Relaxed structures: amorphous In66Al16Ga11Sn7 oxide

A learned potential made each cell by melting and quenching, and DFT then relaxed it at 0 K.

A cell of the glass, with its volume free (Al6Ga4In26O60Sn3), relaxed in r2SCAN+rVV10:
99
Lattice="10.8473 0 0 0 10.8473 0 0 0 10.8473" pbc="T T T"
O 8.286 4.929 0.018
O 2.766 9.069 0.193
O 10.245 8.582 0.365
O 4.598 1.519 0.468
O 5.354 6.72 0.483
In 0.751 4.735 0.568
Sn 3.755 3.546 0.704
O 5.757 9.825 0.817
Al 9.505 10.132 0.887
In 0.685 1.614 1.083
O 2.689 5.377 1.078
O 10.308 6.198 1.225
In 3.612 10.594 1.249
O 5.577 4.22 1.454
Ga 8.905 2.209 1.627
O 7.201 1.333 1.673
O 10.6 3.405 1.852
O 9.825 0.64 2.137
In 8.815 5.041 2.126
O 1.878 0.41 2.215
Ga 5.469 6.121 2.28
O 8.747 9.22 2.367
In 10.389 7.864 2.51
In 5.566 2.252 2.571
O 3.497 2.856 2.61
O 4.487 7.802 2.626
O 7.255 6.32 2.704
In 5.903 9.364 2.937
O 8.194 3.318 2.971
O 4.596 0.231 3.093
O 1.344 8.181 3.327
In 2.997 6.876 3.743
O 4.611 5.395 3.834
O 9.524 6.308 3.83
In 2.514 1.387 3.899
In 8.859 10.594 3.979
Al 7.805 6.734 4.417
O 6.856 8.242 4.423
O 6.081 2.834 4.536
O 1.744 5.43 4.501
O 6.789 10.712 4.551
O 1.298 2.769 4.989
Al 5.542 4.513 5.001
O 9.144 1.407 5.128
In 8.169 3.228 5.076
O 10.052 9.353 5.187
O 7.129 5.217 5.26
In 1.287 8.988 5.292
Ga 5.537 1.041 5.387
In 10.746 5.591 5.417
O 1.537 0.188 5.54
O 3.83 1.769 5.469
O 3.111 8.043 5.451
In 2.733 4.045 5.717
Al 6.446 9.201 5.887
O 8.573 7.107 6.067
In 10.807 1.78 6.227
O 9.748 3.936 6.241
O 4.942 10.196 6.302
O 4.63 4.387 6.485
O 0.475 7.35 6.59
O 5.906 7.772 6.836
O 6.368 1.684 6.948
O 7.807 9.776 6.938
In 3.057 0.473 7.042
Sn 9.569 8.566 7.026
In 3.932 8.28 7.266
O 1.589 4.794 7.361
In 7.239 6.349 7.443
Al 7.286 0.416 7.798
O 2.436 9.601 7.983
O 8.704 1.382 8.204
O 0.424 1.546 8.237
O 3.33 2.187 8.155
In 5.251 3.094 8.165
O 7.043 4.53 8.314
Ga 0.581 6.123 8.272
O 9.677 6.882 8.405
O 10.3 9.795 8.41
In 1.58 3.179 8.742
O 6.126 10.56 9.016
O 4.383 7.525 9.082
In 8.671 3.392 9.231
Al 9.898 0.613 9.304
O 10.805 4.549 9.423
O 7.311 7.185 9.483
O 1.432 7.044 9.628
In 1.132 9.196 9.675
O 6.684 2.524 9.78
O 4.364 4.305 9.752
In 5.917 8.588 9.963
In 6.263 5.112 10.344
In 9.19 6.944 10.384
O 8.399 10.644 10.46
O 0.2 0.048 10.629
O 9.575 2.145 10.637
Sn 6.531 0.753 10.719
O 1.937 2.938 10.819
In 3.274 7.034 10.759

A cell of the glass, with its volume free (Al7Ga5In26O61Sn2), relaxed in r2SCAN+rVV10:
101
Lattice="10.8111 0 0 0 10.8111 0 0 0 10.8111" pbc="T T T"
O 0.061 0.909 0.093
Ga 6.017 6.27 0.096
O 4.977 2.454 0.393
O 9.803 9.05 0.508
In 8.877 5.283 0.573
O 2.627 10.218 0.593
O 2.323 2.183 0.686
In 3.373 4.012 0.895
In 3.148 7.36 0.855
O 5.458 10.578 0.853
O 8.357 1.491 0.98
O 6.931 4.778 1.075
O 1.792 5.551 1.219
O 4.583 5.826 1.207
O 7.242 8.66 1.544
O 10.188 4.177 1.804
In 6.533 1.212 1.861
In 10.031 2.109 1.992
Al 8.958 8.513 1.959
In 2.318 0.483 2.306
O 9.221 6.765 2.294
O 3.883 8.376 2.421
Sn 0.389 5.678 2.781
In 5.877 4.896 2.868
O 1.033 7.594 2.884
O 3.815 3.909 3.009
In 5.755 8.968 3.046
O 6.165 2.745 3.133
O 0.859 1.605 3.162
O 9.287 9.43 3.431
O 3.91 0.872 3.575
O 6.278 6.859 3.568
O 6.702 10.745 3.564
Al 4.572 2.45 3.722
O 9.317 1.993 4.026
O 2.019 9.883 3.97
In 2.798 7.714 4.104
O 1.637 4.892 4.187
In 8.266 6.458 4.223
O 10.024 5.472 4.528
In 0.166 9.017 4.482
O 7.452 4.516 4.603
Al 3.247 4.584 4.782
O 3.996 6.162 4.831
In 8.297 0.263 4.851
Al 0.324 1.678 4.866
O 4.505 8.966 4.974
O 4.404 3.253 5.263
Ga 8.894 3.413 5.317
Sn 3.313 10.603 5.387
O 10.458 0.08 5.538
O 7.676 7.901 5.528
O 1.175 7.591 5.621
In 5.561 7.271 5.736
O 1.932 1.402 5.8
O 10.71 3.1 5.88
O 7.582 2.087 6.094
In 0.613 5.174 6.09
In 6.226 3.606 6.194
O 4.611 0.871 6.422
O 2.704 4.422 6.62
O 7.832 10.32 6.761
O 6.008 5.557 6.863
O 2.305 9.836 6.988
O 8.898 4.427 7.091
Al 7.787 8.63 7.124
In 3.244 2.408 7.174
In 0.658 0.291 7.465
In 6.287 0.615 7.597
O 6.147 8.237 7.62
In 1.602 7.98 7.713
O 3.682 7.365 7.845
O 0.775 6.093 7.894
O 5.097 3.068 8.01
O 8.865 7.532 7.961
In 4.108 5.284 8.086
O 9.933 1.48 8.324
In 7.683 5.79 8.277
Ga 9.649 3.32 8.423
Al 4.765 8.515 8.64
O 0.102 9.408 8.673
O 2.219 1.41 8.842
O 4.852 10.271 8.916
O 7.099 1.44 9.272
O 5.805 5.248 9.386
O 0.316 3.562 9.585
O 8.36 4.066 9.614
O 7.872 9.563 9.588
O 2.993 4.632 9.709
Ga 9.168 8.013 9.763
In 8.9 0.568 9.946
In 6.372 3.271 9.898
In 1.12 5.565 9.88
Al 1.171 2.112 10.131
O 1.958 7.776 10.053
O 7.678 6.866 10.28
O 5.138 7.974 10.337
In 3.972 0.728 10.359
O 10.193 6.513 10.37
In 0.866 9.544 10.61
Ga 6.461 9.296 10.776

A cell of the glass, with its volume free (Al6Ga4In26O60Sn3), relaxed in r2SCAN+rVV10:
99
Lattice="10.9432 0 0 0 10.9432 0 0 0 10.9432" pbc="T T T"
In 4.594 3.068 0.324
O 8.946 3.452 0.345
Ga 3.786 6.326 0.266
O 6.285 0.5 0.477
O 10.617 8.713 0.475
In 4.357 10.754 0.509
O 8.103 6.393 0.715
O 3.202 4.627 0.818
O 5.477 6.625 0.884
In 1.622 9.119 0.923
O 2.316 7.184 0.954
O 10.534 5.288 1.079
In 1.481 1.782 1.347
O 3.511 1.616 1.381
O 6.224 3.638 1.49
Ga 6.774 5.379 1.482
In 8.969 8.108 1.583
In 1.464 5.439 1.733
In 7.842 0.167 1.911
Al 9.779 3.748 1.872
O 3.471 9.649 2.036
O 6.989 8.936 2.07
O 1.119 10.8 2.166
O 0.57 3.309 2.362
O 9.241 1.913 2.554
O 9.253 9.952 3.012
O 8.667 4.496 3.076
O 6.585 5.959 3.229
O 6.59 0.992 3.29
In 7.311 2.908 3.311
O 9.493 7.165 3.397
Sn 5.862 7.914 3.354
In 10.553 0.573 3.544
Sn 2.82 10.693 3.628
O 1.31 5.496 3.798
O 4.135 6.939 3.881
Al 8.194 6.066 4.044
O 1.497 1.357 4.172
In 1.157 3.476 4.423
O 4.932 9.386 4.359
O 5.858 3.633 4.647
O 4.024 0.921 4.667
In 4.443 5.099 4.736
O 7.32 7.63 4.826
In 10.868 6.527 4.919
In 8.851 9.091 4.924
O 2.081 9.323 4.862
In 5.909 0.2 5.033
O 3.019 3.692 5.253
O 10.235 10.876 5.515
O 7.899 2.2 5.592
O 8.983 5.592 5.567
In 3.7 8.1 5.718
O 10.423 8.224 5.991
O 7.4 10.163 6.06
O 0.084 2.983 6.162
Al 6.53 3.102 6.161
In 3.197 1.922 6.283
O 4.232 6.127 6.53
In 9.51 1.545 6.638
O 0.854 5.786 6.619
In 0.867 9.764 6.599
O 5.373 1.869 6.863
O 4.795 9.384 7.14
O 6.709 4.492 7.161
O 2.205 0.356 7.274
In 8.169 6.228 7.335
O 2.319 8.09 7.381
Al 6.54 9.399 7.398
Sn 0.634 4.157 7.761
O 2.405 3.129 8.019
O 7.046 7.845 7.971
Ga 0.695 7.118 8.079
In 3.521 5.249 8.246
O 9.896 0.618 8.414
O 0.343 8.967 8.526
Ga 5.821 1.35 8.625
O 9.886 6.536 8.599
O 6.802 10.721 8.597
O 9.924 3.696 8.711
In 3.669 8.865 8.84
Al 6.576 4.132 8.871
O 1.56 5.594 9.029
O 7.182 2.506 9.104
In 2.166 1.137 9.16
O 7.458 5.523 9.376
O 4.923 4.161 9.458
O 4.188 6.888 9.473
O 4.284 1.371 9.683
In 9.827 9.689 9.695
In 9.317 1.993 9.914
In 6.523 7.338 10.065
O 5.37 9.247 10.214
O 2.606 10.126 10.221
In 9.444 5.317 10.259
Al 6.996 10.249 10.305
O 0.678 1.732 10.427
O 8.026 8.793 10.4
O 8.707 0.185 10.854

A cell of the glass, with its volume free (Al6Ga4In26O60Sn3), relaxed in r2SCAN+rVV10:
99
Lattice="10.7903 0 0 0 10.7903 0 0 0 10.7903" pbc="T T T"
O 5.607 5.826 0.008
In 7.007 1.678 0.332
O 9.991 2.946 0.263
O 8.237 5.911 0.31
Sn 4.737 9.891 0.408
Al 3.828 2.518 0.52
O 0.042 7.66 0.466
O 0.931 10.263 0.72
O 8.822 0.409 1.121
In 0.971 3.649 1.091
O 2.978 4.128 1.31
In 1.861 8.438 1.303
O 8.171 8.48 1.338
In 6.705 4.596 1.354
O 5.287 8.114 1.366
O 5.309 2.992 1.529
O 6.095 0.142 1.565
Al 9.598 1.9 1.754
O 3.258 10.013 1.773
O 7.999 2.934 1.864
In 9.399 6.754 1.869
Al 1.782 0.538 2.076
O 0.592 1.841 2.076
O 3.249 1.667 2.204
O 10.621 4.957 2.384
In 7.707 10.126 2.673
O 5.134 5.534 2.845
Al 4.639 7.258 2.775
O 7.882 5.627 2.998
O 2.806 7.426 2.951
In 3.951 3.792 3.134
In 4.797 0.7 3.293
O 1.184 10.375 3.46
O 9.391 1.876 3.596
In 8.954 3.893 3.574
O 10.403 7.509 3.6
In 0.807 5.91 4.033
O 9.168 9.923 4.099
O 6.361 10.526 4.216
O 2.345 4.545 4.274
O 5.432 7.724 4.288
In 2.204 8.861 4.402
O 4.597 2.405 4.616
In 6.557 5.951 4.624
In 10.474 0.594 4.779
O 3.748 10.246 4.787
O 7.442 3.709 5.111
In 8.958 8.247 5.124
O 10.461 4.267 5.239
O 1.365 1.756 5.373
Ga 1.411 3.536 5.529
O 1.674 7.097 5.64
Ga 5.742 3.29 5.731
O 5.062 5.061 5.77
O 8.224 6.425 5.763
In 5.485 9.287 5.757
In 2.726 0.475 6.217
O 1.228 9.762 6.171
In 3.405 6.045 6.524
O 9.345 1.255 6.587
In 9.01 3.369 6.579
O 7.375 8.798 6.621
O 9.99 8.003 6.9
Al 0.896 8.189 6.886
O 3.904 8.183 6.877
O 2.185 4.298 7.014
O 5.382 0.021 7.339
O 5.845 3.028 7.51
Sn 8.547 6.857 7.792
O 8.115 4.688 7.871
O 2.658 1.376 8.033
In 7.166 9.988 8.292
Al 9.618 1.2 8.356
O 10.375 2.863 8.376
O 1.54 7.783 8.428
In 4.744 1.631 8.479
O 3.991 6.132 8.558
O 6.759 6.732 8.664
Ga 3.439 7.992 8.733
In 1.735 3.301 8.767
In 5.974 4.749 8.775
O 10.047 6.027 8.91
O 10.615 10.714 9.033
O 8.024 0.897 9.164
O 8.5 8.52 9.365
O 3.363 9.655 9.633
In 1.757 0.197 9.673
O 4.097 3.508 9.651
In 9.104 4.275 9.759
Ga 0.77 6.69 9.762
O 5.989 9.139 9.849
O 7.1 3.523 10.148
O 1.384 4.924 10.093
O 4.796 1.096 10.468
O 2.127 2.083 10.544
In 3.559 5.424 10.552
O 2.672 7.276 10.613
Sn 6.929 7.494 10.614
In 9.712 9.614 10.732

A cell of the glass, with its volume free (Al6Ga4In26O60Sn3), relaxed in r2SCAN+rVV10:
99
Lattice="10.9722 0 0 0 10.9722 0 0 0 10.9722" pbc="T T T"
O 10.54 7.081 0.195
In 6.167 9.994 0.171
O 5.494 0.959 0.284
O 8.917 2.326 0.259
Ga 6.338 6.918 0.319
O 2.072 6.297 0.479
O 3.196 3.645 0.63
O 2.061 9.137 0.587
O 7.73 8.006 0.748
O 2.427 0.987 0.806
In 10.065 0.618 1.434
O 9.366 5.017 1.425
O 10.106 9.518 1.44
In 3.628 5.439 1.688
In 0.905 7.669 1.669
O 6.965 3.259 1.907
O 5.601 6.178 1.882
In 2.055 2.629 2.069
Sn 8.979 3.255 2.149
O 6.879 10.291 2.079
In 2.658 10.472 2.206
O 0.033 2.47 2.464
In 8.349 8.923 2.563
O 8.759 1.247 2.931
O 2.677 6.983 2.929
O 4.347 9.646 3.007
O 2.778 4.195 3.304
Al 5.736 10.681 3.346
Al 6.359 6.471 3.446
O 5.208 1.359 3.601
O 7.932 7.202 3.601
O 1.411 9.333 3.56
O 2.301 1.047 3.662
O 10.9 6.987 3.707
In 6.595 2.936 3.99
O 9.179 3.753 4.098
O 9.439 9.468 4.24
O 6.839 5.034 4.333
In 1.731 5.697 4.327
In 3.471 8.312 4.418
Al 10.959 8.649 4.369
In 9.188 5.773 4.512
O 5.288 7.248 4.641
In 0.011 2.725 4.715
O 6.722 10.135 4.696
In 8.595 0.325 4.984
In 3.781 1.917 5.037
O 10.571 0.866 5.407
O 0.345 4.675 5.41
O 5.084 3.455 5.545
In 1.431 10.884 5.533
O 7.455 1.935 5.618
O 1.909 2.363 5.849
O 2.587 6.89 5.789
O 3.375 9.966 5.775
In 5.575 5.478 5.997
O 0.47 8.95 6.025
In 6.704 8.834 6.205
O 9.375 6.049 6.614
O 6.763 7.004 6.936
O 8.409 10.136 7.006
O 4.374 1.291 7.057
In 6.197 2.438 7.259
In 10.962 4.989 7.503
Al 2.885 6.709 7.505
In 10.089 8.926 7.504
O 6.756 4.492 7.622
O 4.262 5.614 7.568
O 1.777 0.287 7.729
Ga 1.771 2.18 7.667
Sn 3.859 10.374 7.704
O 0.005 2.898 7.814
O 5.881 9.97 7.841
Sn 8.022 6.028 8.203
O 3.184 8.304 8.284
O 1.651 5.802 8.448
Al 7.442 10.754 8.405
O 7.402 1.508 8.695
O 8.828 7.781 8.678
Ga 5.272 4.957 9.032
O 2.551 3.004 9.097
O 9.494 4.981 9.261
O 0.024 9.32 9.275
O 5.392 3.164 9.539
O 3.578 10.781 9.636
In 10.336 2.675 9.744
O 6.743 5.878 9.842
O 7.9 10.189 9.995
In 1.487 10.582 9.957
Ga 2.253 4.707 10.104
O 3.999 5.693 10.178
In 3.208 7.76 10.327
In 3.833 1.884 10.377
In 9.378 8.686 10.51
O 0.006 0.897 10.56
O 0.514 4.182 10.701
In 6.893 2.375 10.792
Al 10.202 5.405 10.928
O 5.111 8.27 10.898

A cell of the glass, with its volume free (Al7Ga5In26O61Sn2), relaxed in r2SCAN+rVV10:
101
Lattice="10.9914 0 0 0 10.9914 0 0 0 10.9914" pbc="T T T"
O 10.97 2.949 0.141
O 8.318 10.418 0.097
In 9.867 1.14 0.324
O 2.471 4.653 0.357
O 5.429 8.746 0.626
O 0.289 8.773 0.768
O 5.29 5.99 0.878
O 6.272 3.343 0.98
In 4.312 3.896 1.039
Sn 6.492 10.464 0.958
In 7.213 5.297 1.069
O 2.234 10.5 1.093
O 0.264 5.99 1.23
Ga 3.428 0.841 1.31
O 2.939 7.331 1.388
In 9.795 7.499 1.493
O 9.023 4.344 1.624
Al 4.739 7.431 1.723
O 4.985 0.131 2.076
O 7.837 7.036 2.168
O 9.934 0.593 2.348
O 3.18 2.378 2.275
Sn 1.894 5.58 2.265
In 1.597 8.923 2.386
O 7.316 9.924 2.718
O 3.748 5.056 2.811
O 0.85 3.928 3.008
Al 10.061 4.274 3.06
Ga 9.119 10.069 3.07
O 10.375 8.672 3.2
O 4.904 7.938 3.431
Al 2.107 2.79 3.588
O 1.567 6.966 3.712
O 9.79 5.826 3.833
Ga 7.983 6.461 3.926
In 5.553 9.905 3.919
O 9.341 3.089 4.128
O 6.811 5.039 4.086
O 2.614 9.48 4.051
In 10.309 1.326 4.451
O 1.372 1.424 4.454
In 4.717 4.681 4.606
O 9.238 10.552 4.807
O 3.015 3.481 4.885
In 10.698 7.391 4.907
O 4.655 0.404 5.014
In 3.247 7.611 4.959
O 8.556 7.628 5.225
O 7.106 1.417 5.31
In 7.633 3.462 5.294
In 2.671 0.02 5.471
O 6.649 9.69 5.838
Al 8.074 0.082 6.036
O 4.109 6.031 6.034
Al 5.419 1.647 6.088
O 5.583 3.437 6.053
O 0.356 4.062 6.235
O 1.213 7.324 6.4
O 9.596 1.293 6.539
O 3.775 8.997 6.483
In 2.155 3.008 6.697
O 1.206 10.361 6.725
O 3.666 1.599 6.962
O 8.27 4.067 7.15
In 7.672 8.072 7.067
Ga 5.257 9.995 7.173
O 8.691 10.139 7.521
O 6.099 0.762 7.569
In 9.989 3.007 7.612
In 0.841 5.55 7.558
O 6.799 6.219 7.74
In 2.023 8.786 7.802
In 4.955 5.191 7.861
O 9.307 6.984 7.91
In 10.722 0.067 7.99
O 0.852 2.032 8.134
Al 8.338 5.439 8.32
O 2.466 4.322 8.381
O 6.402 9.084 8.513
O 4.038 10.344 8.64
O 10.174 4.707 8.782
O 0.055 9.135 8.896
In 4.434 1.385 8.954
O 5.234 3.412 9.028
O 4.109 6.707 9.065
In 7.574 10.889 9.1
O 0.828 6.679 9.265
Al 10.29 7.592 9.258
O 8.688 1.76 9.499
In 4.708 8.602 9.67
In 1.65 2.916 9.948
O 2.528 8.689 9.865
In 6.973 2.898 10.034
O 7.877 4.798 10.009
O 0.358 0.399 10.076
O 6.057 0.755 10.385
In 2.523 6.536 10.381
O 9.31 6.973 10.567
Ga 1.192 9.831 10.579
O 3.355 1.896 10.683
In 10.062 4.823 10.849
